Relaxed surfaces of NaC6 (R-3m)

Miller indices refer to the conventional cell with roughly a = 4.3 Å, c = 13.8 Å. A slab's termination, or an adsorbate's site, needn't be the most stable one. Unless it was free, the lattice is the bulk crystal's, which may come from another functional.

A (0001) slab (18 C and 3 Na atoms), relaxed in r2SCAN with the first 7 atoms held:
21
Lattice="4.3094 0 0 -2.1547 3.732 0 0 0 26.1326" pbc="T T F"
Na 0 2.488 11.935
C 1.436 0 14.198
C 2.873 0 14.198
C -0.718 1.244 14.198
C 0.718 1.244 14.198
C -1.437 2.488 14.198
C 1.437 2.488 14.198
Na 0 0 7.05
C 1.436 0 9.662
C 2.873 0 9.662
C -0.718 1.244 9.662
C 0.718 1.244 9.662
C -1.437 2.488 9.662
C 1.437 2.488 9.662
Na 2.155 1.244 16.438
C 1.436 0 18.703
C 2.873 0 18.703
C -0.718 1.244 18.703
C 0.718 1.244 18.703
C -1.436 2.488 18.703
C 1.436 2.488 18.703

A (0001) slab (36 C and 6 Na atoms), relaxed in r2SCAN:
42
Lattice="4.3094 0 0 0 7.4641 0 0 0 28.3951" pbc="T T F"
Na 0 0.025 7.225
C 1.438 0.027 9.666
C 2.871 0.027 9.666
C 0.718 1.274 9.664
C 3.591 1.274 9.664
C 1.437 2.518 9.664
C 2.872 2.518 9.664
C 0.719 3.759 9.665
C 3.59 3.759 9.665
C 1.437 4.999 9.664
C 2.872 4.999 9.664
C 0.718 6.243 9.664
C 3.592 6.243 9.664
Na 0 2.495 11.941
Na 2.155 6.238 11.941
C 1.435 0 14.198
C 2.874 0 14.198
C 0.719 1.243 14.196
C 3.591 1.243 14.196
C 1.436 2.488 14.199
C 2.873 2.488 14.199
C 0.72 3.732 14.198
C 3.59 3.732 14.198
C 1.436 4.976 14.196
C 2.873 4.976 14.196
C 0.719 6.221 14.199
C 3.591 6.221 14.199
Na 2.155 1.226 16.454
Na 0 4.969 16.454
C 0.718 1.221 18.731
C 3.592 1.221 18.731
C 1.437 2.465 18.731
C 2.872 2.465 18.731
C 0.719 3.705 18.73
C 3.59 3.705 18.73
C 1.437 4.946 18.731
C 2.872 4.946 18.731
C 0.718 6.19 18.731
C 3.591 6.19 18.731
C 1.438 7.437 18.729
C 2.871 7.437 18.729
Na 0 7.439 21.17
